Relaxed structures from a DFT study of Mo on Ir's site at the 1/2⟨110⟩ edge dislocation in Ir (Fm-3m)

They can include metastable forms and reference structures, such as a clean host or a free molecule. Learned potentials proposed many of the starting structures, and made any amorphous part.

The defect in the dipole's cell (Ir743Mo), relaxed in PBEsol with the first 506 atoms held:
744
Lattice="42.242 0 0 0.0701 26.5451 2.3458 0 0 9.383" pbc="T T T"
Ir 19.674 1.133 0.743
Ir 2.668 1.22 0.73
Ir 16.853 1.278 0.72
Ir 5.489 1.352 0.706
Ir 8.315 1.439 0.677
Ir 11.181 1.449 0.669
Ir 14.026 1.4 0.69
Ir 28.224 7.383 0.734
Ir 30.926 7.353 0.733
Ir 33.63 7.372 0.733
Ir 36.332 7.435 0.734
Ir 25.526 7.457 0.736
Ir 39.026 7.532 0.736
Ir 22.84 7.565 0.741
Ir 41.702 7.654 0.747
Ir 42.103 1.085 0.75
Ir 20.177 7.7 0.76
Ir 2.107 7.796 0.775
Ir 17.555 7.863 0.803
Ir 4.707 7.96 0.83
Ir 7.276 8.044 0.896
Ir 9.841 8.022 0.949
Ir 12.414 8.031 0.931
Ir 14.977 8.009 0.867
Ir 6.8 3.602 1.431
Ir 9.733 3.622 1.377
Ir 12.665 3.618 1.392
Ir 23.969 3.109 1.533
Ir 37.836 3.08 1.538
Ir 21.181 3.238 1.515
Ir 40.616 3.198 1.523
Ir 1.162 3.329 1.503
Ir 18.383 3.382 1.49
Ir 3.962 3.468 1.474
Ir 15.565 3.534 1.456
Ir 26.924 9.634 1.507
Ir 29.598 9.582 1.502
Ir 32.273 9.576 1.502
Ir 34.949 9.616 1.505
Ir 24.257 9.728 1.515
Ir 37.622 9.698 1.511
Ir 40.283 9.813 1.522
Ir 0.686 9.95 1.541
Ir 21.604 9.854 1.529
Ir 18.97 10.005 1.554
Ir 3.313 10.1 1.57
Ir 5.931 10.223 1.606
Ir 13.737 10.248 1.623
Ir 16.351 10.158 1.589
Ir 8.541 10.271 1.633
Ir 11.137 10.272 1.638
Ir 0.492 16.664 1.564
Ir 19.172 16.71 1.567
Ir 3.149 16.787 1.577
Ir 16.514 16.827 1.579
Ir 5.818 16.881 1.584
Ir 8.494 16.936 1.588
Ir 11.169 16.945 1.59
Ir 13.844 16.908 1.586
Ir 8.284 5.759 2.011
Ir 11.192 5.761 1.983
Ir 14.15 5.728 2.069
Ir 17.116 5.632 2.23
Ir 5.264 5.703 2.182
Ir 30.916 5.138 2.314
Ir 25.435 5.249 2.306
Ir 28.178 5.171 2.312
Ir 33.652 5.159 2.313
Ir 36.393 5.227 2.308
Ir 39.138 5.327 2.3
Ir 22.684 5.359 2.296
Ir 41.892 5.447 2.288
Ir 19.923 5.49 2.277
Ir 2.424 5.579 2.26
Ir 22.99 12.017 2.301
Ir 38.904 11.98 2.296
Ir 41.544 12.115 2.315
Ir 20.355 12.164 2.323
Ir 1.937 12.261 2.339
Ir 21.048 25.434 2.341
Ir 40.864 25.39 2.347
Ir 1.424 25.523 2.329
Ir 4.221 25.648 2.309
Ir 18.241 25.573 2.321
Ir 7.017 25.749 2.291
Ir 15.44 25.696 2.301
Ir 9.823 25.798 2.282
Ir 12.638 25.779 2.285
Ir 17.726 12.317 2.352
Ir 4.569 12.395 2.368
Ir 15.094 12.433 2.383
Ir 7.204 12.476 2.398
Ir 9.835 12.503 2.415
Ir 12.462 12.49 2.409
Ir 1.739 18.95 2.353
Ir 17.926 18.993 2.353
Ir 4.428 19.056 2.357
Ir 7.128 19.131 2.358
Ir 15.235 19.091 2.356
Ir 9.832 19.166 2.358
Ir 12.534 19.152 2.358
Ir 6.901 1.404 3.036
Ir 12.611 1.437 3.022
Ir 9.741 1.451 3.015
Ir 40.702 1.019 3.105
Ir 21.08 1.062 3.099
Ir 1.263 1.153 3.086
Ir 18.266 1.205 3.077
Ir 4.078 1.289 3.065
Ir 15.44 1.345 3.052
Ir 26.874 7.415 3.08
Ir 29.575 7.362 3.079
Ir 32.278 7.357 3.079
Ir 34.981 7.399 3.079
Ir 24.181 7.507 3.083
Ir 37.68 7.48 3.08
Ir 21.505 7.63 3.094
Ir 40.367 7.59 3.086
Ir 0.788 7.722 3.104
Ir 18.86 7.777 3.123
Ir 3.413 7.877 3.145
Ir 21.742 14.33 3.109
Ir 40.161 14.284 3.102
Ir 0.554 14.429 3.126
Ir 19.109 14.479 3.132
Ir 3.196 14.561 3.144
Ir 16.465 14.604 3.149
Ir 0.226 21.094 3.146
Ir 19.435 21.139 3.143
Ir 2.979 21.211 3.135
Ir 5.723 21.307 3.128
Ir 13.938 21.339 3.125
Ir 16.682 21.254 3.132
Ir 8.463 21.368 3.123
Ir 11.2 21.38 3.123
Ir 16.264 7.949 3.179
Ir 5.994 8.019 3.209
Ir 13.695 8.034 3.247
Ir 5.849 14.661 3.157
Ir 8.505 14.715 3.168
Ir 11.159 14.723 3.171
Ir 13.813 14.687 3.163
Ir 8.557 8.041 3.273
Ir 11.129 8.018 3.297
Ir 8.262 3.624 3.741
Ir 11.193 3.619 3.722
Ir 19.783 3.308 3.849
Ir 2.56 3.398 3.836
Ir 5.374 3.54 3.803
Ir 16.979 3.456 3.82
Ir 14.134 3.597 3.773
Ir 28.261 9.602 3.85
Ir 30.936 9.573 3.847
Ir 33.611 9.59 3.849
Ir 39.225 3.137 3.877
Ir 22.576 3.172 3.871
Ir 42.009 3.262 3.859
Ir 25.59 9.676 3.856
Ir 36.286 9.652 3.853
Ir 22.928 9.787 3.867
Ir 38.954 9.752 3.861
Ir 20.285 9.927 3.886
Ir 41.608 9.879 3.876
Ir 2.001 10.024 3.9
Ir 17.659 10.085 3.916
Ir 4.623 10.17 3.934
Ir 20.495 16.641 3.904
Ir 41.413 16.594 3.9
Ir 1.818 16.728 3.917
Ir 4.482 16.838 3.927
Ir 17.845 16.773 3.92
Ir 7.156 16.914 3.933
Ir 9.832 16.946 3.935
Ir 12.507 16.933 3.934
Ir 15.18 16.873 3.929
Ir 1.507 23.342 3.911
Ir 18.154 23.39 3.906
Ir 4.286 23.459 3.897
Ir 7.058 23.548 3.886
Ir 15.374 23.501 3.892
Ir 9.83 23.593 3.882
Ir 12.601 23.575 3.884
Ir 15.043 10.213 3.953
Ir 7.238 10.257 3.968
Ir 9.84 10.274 3.984
Ir 12.435 10.265 3.979
Ir 9.744 5.763 4.33
Ir 6.777 5.737 4.43
Ir 12.648 5.752 4.35
Ir 15.676 5.691 4.517
Ir 24.061 5.301 4.647
Ir 37.765 5.274 4.65
Ir 21.305 5.423 4.634
Ir 40.514 5.385 4.641
Ir 1.031 5.513 4.623
Ir 3.833 5.646 4.58
Ir 18.526 5.561 4.604
Ir 37.58 11.921 4.634
Ir 24.311 11.953 4.638
Ir 5.619 25.703 4.646
Ir 14.04 25.745 4.637
Ir 8.418 25.781 4.63
Ir 11.232 25.798 4.628
Ir 29.547 5.148 4.66
Ir 32.284 5.142 4.66
Ir 26.807 5.205 4.655
Ir 35.022 5.188 4.657
Ir 40.225 12.045 4.651
Ir 21.671 12.089 4.657
Ir 0.62 12.187 4.672
Ir 19.04 12.241 4.683
Ir 3.253 12.332 4.699
Ir 5.886 12.443 4.729
Ir 16.41 12.382 4.713
Ir 13.778 12.468 4.744
Ir 0.401 18.888 4.692
Ir 19.265 18.933 4.693
Ir 3.081 19.006 4.701
Ir 16.582 19.046 4.701
Ir 5.777 19.098 4.703
Ir 13.885 19.127 4.703
Ir 8.48 19.154 4.704
Ir 11.183 19.165 4.704
Ir 19.644 25.504 4.677
Ir 42.266 25.457 4.684
Ir 2.823 25.587 4.665
Ir 16.84 25.638 4.656
Ir 8.52 12.495 4.755
Ir 11.148 12.501 4.761
Ir 19.675 1.132 5.434
Ir 42.103 1.085 5.442
Ir 2.668 1.22 5.422
Ir 16.853 1.279 5.411
Ir 5.489 1.353 5.398
Ir 8.315 1.439 5.369
Ir 11.181 1.449 5.36
Ir 14.027 1.4 5.381
Ir 28.224 7.383 5.425
Ir 30.926 7.353 5.424
Ir 33.63 7.372 5.425
Ir 36.332 7.435 5.425
Ir 25.526 7.457 5.427
Ir 39.026 7.532 5.428
Ir 22.84 7.565 5.433
Ir 41.702 7.653 5.439
Ir 20.177 7.7 5.451
Ir 2.107 7.796 5.467
Ir 17.555 7.863 5.494
Ir 4.706 7.96 5.521
Ir 20.427 14.406 5.467
Ir 41.478 14.357 5.46
Ir 1.874 14.498 5.481
Ir 17.789 14.546 5.487
Ir 4.521 14.617 5.497
Ir 7.177 14.694 5.509
Ir 9.832 14.725 5.517
Ir 12.485 14.711 5.514
Ir 15.139 14.652 5.502
Ir 1.604 21.155 5.486
Ir 18.057 21.2 5.483
Ir 4.352 21.263 5.477
Ir 7.094 21.343 5.471
Ir 15.309 21.3 5.474
Ir 9.832 21.38 5.468
Ir 12.568 21.366 5.469
Ir 7.276 8.044 5.588
Ir 9.841 8.022 5.641
Ir 12.414 8.031 5.622
Ir 14.977 8.009 5.559
Ir 15.564 3.534 6.148
Ir 6.8 3.602 6.122
Ir 9.733 3.622 6.068
Ir 12.665 3.618 6.084
Ir 23.969 3.109 6.225
Ir 37.836 3.08 6.229
Ir 21.181 3.238 6.207
Ir 40.616 3.198 6.214
Ir 1.162 3.329 6.194
Ir 18.384 3.381 6.181
Ir 3.962 3.468 6.166
Ir 26.924 9.634 6.198
Ir 29.598 9.582 6.194
Ir 32.273 9.576 6.193
Ir 34.949 9.616 6.197
Ir 24.257 9.728 6.206
Ir 37.622 9.698 6.203
Ir 40.283 9.813 6.213
Ir 0.686 9.95 6.232
Ir 21.604 9.854 6.221
Ir 18.97 10.005 6.245
Ir 2.897 23.403 6.249
Ir 16.763 23.449 6.244
Ir 5.673 23.508 6.236
Ir 13.988 23.544 6.232
Ir 8.444 23.577 6.229
Ir 11.215 23.592 6.228
Ir 3.313 10.1 6.262
Ir 5.931 10.223 6.298
Ir 13.737 10.248 6.314
Ir 16.351 10.158 6.28
Ir 8.541 10.271 6.324
Ir 11.137 10.272 6.33
Ir 0.492 16.664 6.256
Ir 19.172 16.71 6.259
Ir 3.149 16.787 6.269
Ir 16.514 16.827 6.271
Ir 5.818 16.881 6.276
Ir 8.494 16.936 6.28
Ir 11.169 16.945 6.281
Ir 13.844 16.908 6.277
Ir 0.115 23.28 6.266
Ir 19.548 23.326 6.261
Ir 8.284 5.759 6.702
Ir 11.192 5.761 6.675
Ir 14.15 5.728 6.76
Ir 17.116 5.632 6.922
Ir 5.264 5.703 6.873
Ir 30.916 5.138 7.006
Ir 25.435 5.249 6.998
Ir 28.178 5.17 7.004
Ir 33.652 5.159 7.005
Ir 36.393 5.227 7
Ir 39.138 5.327 6.992
Ir 22.684 5.359 6.987
Ir 41.892 5.447 6.98
Ir 19.923 5.49 6.968
Ir 2.424 5.579 6.952
Ir 22.99 12.017 6.993
Ir 38.904 11.98 6.988
Ir 41.544 12.115 7.006
Ir 20.355 12.164 7.015
Ir 1.936 12.261 7.031
Ir 17.726 12.317 7.043
Ir 1.739 18.95 7.044
Ir 17.926 18.993 7.044
Ir 4.428 19.056 7.048
Ir 7.128 19.131 7.049
Ir 15.235 19.091 7.048
Ir 9.832 19.166 7.05
Ir 12.534 19.152 7.049
Ir 21.048 25.434 7.033
Ir 40.864 25.39 7.039
Ir 1.424 25.523 7.02
Ir 4.221 25.648 7.001
Ir 18.241 25.573 7.013
Ir 7.017 25.749 6.983
Ir 15.441 25.696 6.992
Ir 9.823 25.798 6.973
Ir 12.638 25.779 6.977
Ir 4.569 12.395 7.059
Ir 15.094 12.433 7.075
Ir 7.204 12.476 7.089
Ir 9.835 12.503 7.106
Ir 12.462 12.49 7.101
Ir 15.44 1.345 7.743
Ir 6.901 1.405 7.728
Ir 12.611 1.437 7.714
Ir 9.741 1.451 7.706
Ir 40.702 1.019 7.797
Ir 21.08 1.062 7.791
Ir 1.264 1.153 7.778
Ir 18.266 1.205 7.769
Ir 4.078 1.289 7.756
Ir 26.874 7.415 7.772
Ir 29.575 7.362 7.77
Ir 32.278 7.357 7.77
Ir 34.981 7.399 7.771
Ir 24.181 7.507 7.775
Ir 37.68 7.48 7.772
Ir 21.505 7.63 7.786
Ir 40.367 7.59 7.777
Ir 0.788 7.722 7.796
Ir 18.86 7.777 7.815
Ir 3.413 7.877 7.837
Ir 21.742 14.33 7.801
Ir 40.161 14.284 7.794
Ir 0.554 14.429 7.817
Ir 19.109 14.479 7.824
Ir 3.196 14.561 7.835
Ir 16.465 14.604 7.841
Ir 5.849 14.661 7.849
Ir 0.226 21.094 7.838
Ir 19.435 21.139 7.835
Ir 2.979 21.211 7.827
Ir 5.723 21.307 7.819
Ir 13.938 21.339 7.817
Ir 16.682 21.254 7.824
Ir 8.463 21.368 7.815
Ir 11.2 21.38 7.814
Ir 16.264 7.949 7.87
Ir 5.994 8.019 7.9
Ir 13.695 8.034 7.938
Ir 8.505 14.715 7.86
Ir 11.159 14.723 7.863
Ir 13.813 14.687 7.855
Ir 8.558 8.041 7.964
Ir 11.129 8.018 7.988
Ir 8.262 3.625 8.433
Ir 11.194 3.619 8.413
Ir 19.783 3.308 8.541
Ir 2.56 3.398 8.527
Ir 5.374 3.54 8.494
Ir 16.979 3.456 8.511
Ir 14.134 3.597 8.465
Ir 28.261 9.602 8.542
Ir 30.935 9.573 8.539
Ir 33.611 9.59 8.54
Ir 25.59 9.676 8.547
Ir 36.286 9.652 8.545
Ir 39.225 3.137 8.568
Ir 22.576 3.172 8.562
Ir 42.009 3.262 8.551
Ir 22.928 9.787 8.558
Ir 38.954 9.752 8.553
Ir 20.285 9.927 8.577
Ir 41.608 9.879 8.567
Ir 2.001 10.024 8.591
Ir 17.659 10.085 8.608
Ir 4.623 10.17 8.625
Ir 15.043 10.213 8.644
Ir 20.495 16.641 8.596
Ir 41.413 16.594 8.592
Ir 1.818 16.728 8.609
Ir 4.482 16.838 8.619
Ir 17.845 16.773 8.612
Ir 7.156 16.914 8.624
Ir 9.832 16.946 8.627
Ir 12.507 16.933 8.625
Ir 15.18 16.873 8.62
Ir 1.507 23.342 8.603
Ir 18.154 23.39 8.598
Ir 4.286 23.459 8.588
Ir 7.058 23.548 8.577
Ir 15.374 23.501 8.583
Ir 9.83 23.593 8.574
Ir 12.601 23.575 8.575
Ir 7.238 10.257 8.659
Ir 9.84 10.274 8.675
Ir 12.435 10.265 8.671
Ir 9.744 5.764 9.022
Ir 12.648 5.752 9.041
Ir 6.776 5.737 9.122
Ir 15.676 5.691 9.209
Ir 26.807 5.205 9.347
Ir 35.022 5.188 9.348
Ir 24.061 5.301 9.339
Ir 37.765 5.274 9.342
Ir 21.305 5.423 9.326
Ir 40.515 5.385 9.332
Ir 1.031 5.513 9.315
Ir 3.833 5.646 9.271
Ir 18.526 5.561 9.295
Ir 37.58 11.921 9.326
Ir 24.311 11.953 9.33
Ir 40.225 12.045 9.342
Ir 21.671 12.089 9.349
Ir 16.84 25.638 9.348
Ir 5.619 25.703 9.337
Ir 14.04 25.745 9.329
Ir 8.418 25.781 9.322
Ir 11.232 25.798 9.319
Ir 29.547 5.148 9.351
Ir 32.284 5.142 9.352
Ir 0.62 12.187 9.363
Ir 19.04 12.241 9.374
Ir 3.253 12.332 9.39
Ir 5.886 12.443 9.421
Ir 16.41 12.382 9.404
Ir 8.52 12.495 9.446
Ir 13.777 12.468 9.436
Ir 0.401 18.888 9.384
Ir 19.265 18.933 9.385
Ir 3.081 19.006 9.393
Ir 16.582 19.046 9.392
Ir 5.777 19.098 9.395
Ir 13.885 19.127 9.395
Ir 8.48 19.154 9.395
Ir 11.183 19.165 9.395
Ir 19.644 25.504 9.369
Ir 42.266 25.457 9.375
Ir 2.823 25.587 9.356
Ir 11.148 12.501 9.452
Ir 20.427 14.406 10.159
Ir 41.478 14.357 10.152
Ir 1.874 14.498 10.172
Ir 17.789 14.546 10.179
Ir 4.521 14.617 10.188
Ir 7.177 14.694 10.201
Ir 9.832 14.725 10.209
Ir 12.485 14.711 10.206
Ir 15.139 14.652 10.194
Ir 1.604 21.155 10.178
Ir 18.057 21.2 10.175
Ir 4.352 21.263 10.168
Ir 7.094 21.343 10.162
Ir 15.309 21.3 10.166
Ir 9.832 21.38 10.16
Ir 12.568 21.366 10.161
Ir 2.897 23.403 10.941
Ir 16.763 23.449 10.936
Ir 5.673 23.508 10.928
Ir 13.988 23.544 10.924
Ir 8.444 23.577 10.92
Ir 11.215 23.592 10.92
Ir 0.115 23.28 10.957
Ir 19.548 23.326 10.952
Ir 30.897 0.72 0.811
Ir 33.707 0.747 0.802
Ir 28.088 0.761 0.799
Ir 36.507 0.834 0.788
Ir 25.285 0.86 0.784
Ir 22.483 0.992 0.763
Ir 39.303 0.954 0.769
Ir 26.747 3.003 1.547
Ir 35.063 2.985 1.549
Ir 29.657 16.248 1.459
Ir 32.251 16.242 1.458
Ir 27.051 16.292 1.479
Ir 34.857 16.272 1.474
Ir 24.435 16.409 1.514
Ir 37.473 16.372 1.508
Ir 40.096 16.521 1.541
Ir 21.812 16.567 1.546
Ir 29.519 2.938 1.555
Ir 32.292 2.931 1.556
Ir 30.958 18.551 2.094
Ir 25.823 18.548 2.245
Ir 28.389 18.478 2.17
Ir 33.53 18.469 2.164
Ir 36.095 18.519 2.238
Ir 28.29 11.824 2.272
Ir 30.942 11.795 2.265
Ir 33.596 11.812 2.27
Ir 25.636 11.899 2.285
Ir 36.253 11.874 2.282
Ir 23.235 18.717 2.306
Ir 38.679 18.674 2.301
Ir 41.313 18.821 2.336
Ir 20.596 18.866 2.338
Ir 26.692 25.149 2.391
Ir 29.531 25.074 2.42
Ir 32.389 25.07 2.423
Ir 35.229 25.127 2.395
Ir 23.865 25.288 2.366
Ir 38.052 25.252 2.37
Ir 29.636 14.03 3.026
Ir 32.261 14.024 3.025
Ir 27.003 14.073 3.048
Ir 34.894 14.053 3.043
Ir 26.685 0.804 3.14
Ir 35.109 0.784 3.143
Ir 23.884 0.924 3.119
Ir 37.906 0.891 3.124
Ir 37.529 14.145 3.074
Ir 24.371 14.179 3.08
Ir 29.488 0.733 3.153
Ir 32.307 0.726 3.154
Ir 36.925 20.827 3.219
Ir 24.973 20.859 3.209
Ir 22.193 21.006 3.166
Ir 39.709 20.964 3.17
Ir 28.074 20.773 3.423
Ir 33.82 20.758 3.43
Mo 30.95 20.736 3.46
Ir 25.744 16.341 3.84
Ir 28.36 16.267 3.808
Ir 30.954 16.262 3.804
Ir 33.548 16.255 3.805
Ir 36.164 16.313 3.835
Ir 30.906 2.923 3.903
Ir 25.362 3.047 3.885
Ir 28.132 2.965 3.899
Ir 33.679 2.953 3.9
Ir 36.445 3.024 3.889
Ir 38.783 16.446 3.872
Ir 23.126 16.488 3.877
Ir 40.963 23.215 3.93
Ir 20.943 23.259 3.925
Ir 26.57 22.945 3.983
Ir 35.339 22.92 3.99
Ir 23.74 23.115 3.954
Ir 38.169 23.077 3.959
Ir 29.549 22.892 4.062
Ir 32.356 22.887 4.064
Ir 29.665 18.539 4.48
Ir 32.252 18.538 4.475
Ir 34.812 18.477 4.544
Ir 29.616 11.803 4.612
Ir 32.269 11.797 4.611
Ir 34.925 11.835 4.621
Ir 26.962 11.854 4.623
Ir 27.106 18.494 4.551
Ir 24.535 18.628 4.624
Ir 37.383 18.588 4.617
Ir 39.992 18.749 4.668
Ir 21.92 18.794 4.672
Ir 25.279 25.213 4.72
Ir 36.64 25.184 4.725
Ir 39.463 25.324 4.704
Ir 22.451 25.364 4.698
Ir 28.079 25.12 4.751
Ir 30.959 25.082 4.782
Ir 33.843 25.105 4.755
Ir 28.32 14.043 5.38
Ir 30.949 14.02 5.367
Ir 33.577 14.03 5.377
Ir 25.687 14.118 5.409
Ir 36.211 14.091 5.404
Ir 38.845 14.212 5.434
Ir 23.057 14.252 5.44
Ir 30.897 0.716 5.5
Ir 28.085 0.763 5.497
Ir 33.71 0.75 5.499
Ir 36.508 0.834 5.481
Ir 25.284 0.86 5.477
Ir 22.483 0.992 5.455
Ir 39.303 0.954 5.461
Ir 23.598 20.937 5.537
Ir 38.3 20.898 5.543
Ir 41.091 21.03 5.5
Ir 20.812 21.075 5.497
Ir 26.457 20.809 5.619
Ir 35.418 20.789 5.641
Ir 29.545 20.774 5.808
Ir 32.361 20.767 5.811
Ir 32.25 16.245 6.149
Ir 29.521 2.937 6.246
Ir 32.291 2.931 6.247
Ir 26.747 3.003 6.24
Ir 35.063 2.985 6.243
Ir 29.658 16.25 6.151
Ir 27.052 16.293 6.167
Ir 34.856 16.273 6.163
Ir 24.436 16.408 6.206
Ir 37.472 16.372 6.2
Ir 40.096 16.521 6.233
Ir 21.813 16.566 6.238
Ir 25.152 23.038 6.314
Ir 36.755 23.005 6.319
Ir 39.567 23.146 6.289
Ir 22.341 23.187 6.284
Ir 28.004 22.901 6.353
Ir 30.956 22.918 6.434
Ir 33.896 22.891 6.361
Ir 30.959 18.5 6.82
Ir 33.529 18.482 6.849
Ir 25.825 18.545 6.937
Ir 28.391 18.491 6.854
Ir 36.094 18.515 6.93
Ir 28.288 11.822 6.963
Ir 30.942 11.795 6.955
Ir 33.597 11.81 6.961
Ir 25.635 11.897 6.976
Ir 36.253 11.872 6.973
Ir 23.234 18.714 6.996
Ir 38.68 18.671 6.991
Ir 41.312 18.822 7.029
Ir 20.598 18.867 7.031
Ir 29.506 25.075 7.107
Ir 32.414 25.071 7.109
Ir 35.228 25.129 7.091
Ir 26.692 25.151 7.086
Ir 23.863 25.29 7.054
Ir 38.053 25.254 7.059
Ir 29.635 14.024 7.717
Ir 32.262 14.018 7.716
Ir 27.004 14.073 7.738
Ir 34.894 14.054 7.734
Ir 29.492 0.732 7.846
Ir 32.303 0.725 7.847
Ir 26.686 0.804 7.832
Ir 35.108 0.784 7.836
Ir 23.885 0.925 7.812
Ir 37.905 0.893 7.817
Ir 37.529 14.144 7.765
Ir 24.371 14.179 7.771
Ir 36.862 20.836 7.932
Ir 25.031 20.868 7.92
Ir 22.198 21.005 7.855
Ir 39.703 20.963 7.859
Ir 27.946 20.777 8.071
Ir 33.941 20.764 8.085
Ir 30.952 20.758 8.151
Ir 30.954 16.246 8.493
Ir 25.744 16.339 8.532
Ir 28.356 16.266 8.501
Ir 33.552 16.254 8.498
Ir 36.164 16.311 8.527
Ir 30.906 2.926 8.593
Ir 28.134 2.964 8.589
Ir 33.677 2.951 8.591
Ir 36.449 3.028 8.582
Ir 25.359 3.052 8.578
Ir 38.783 16.445 8.563
Ir 23.126 16.487 8.569
Ir 23.744 23.111 8.643
Ir 38.164 23.073 8.648
Ir 40.963 23.214 8.622
Ir 20.943 23.258 8.617
Ir 29.466 22.884 8.747
Ir 35.336 22.944 8.695
Ir 26.572 22.968 8.687
Ir 32.436 22.882 8.751
Ir 27.106 18.496 9.248
Ir 29.669 18.496 9.169
Ir 32.249 18.494 9.165
Ir 34.813 18.478 9.242
Ir 29.616 11.804 9.303
Ir 32.269 11.798 9.302
Ir 34.924 11.838 9.313
Ir 26.962 11.857 9.315
Ir 24.534 18.624 9.313
Ir 37.383 18.585 9.307
Ir 21.922 18.795 9.363
Ir 39.99 18.75 9.36
Ir 30.959 25.076 9.437
Ir 25.274 25.219 9.415
Ir 36.645 25.19 9.42
Ir 39.458 25.322 9.394
Ir 22.456 25.362 9.389
Ir 28.11 25.101 9.451
Ir 33.812 25.087 9.455
Ir 28.319 14.044 10.072
Ir 30.949 14.018 10.06
Ir 33.578 14.031 10.069
Ir 25.687 14.118 10.101
Ir 36.212 14.091 10.096
Ir 38.845 14.212 10.126
Ir 23.057 14.252 10.132
Ir 23.597 20.933 10.217
Ir 38.304 20.895 10.222
Ir 41.091 21.03 10.192
Ir 20.812 21.075 10.188
Ir 26.514 20.814 10.361
Ir 35.366 20.793 10.382
Ir 32.398 20.745 10.486
Ir 29.505 20.751 10.483
Ir 25.151 23.033 11.007
Ir 36.758 23 11.012
Ir 39.566 23.146 10.979
Ir 22.342 23.187 10.974
Ir 28.034 22.905 11.078
Ir 30.955 22.88 11.107
Ir 33.867 22.895 11.086
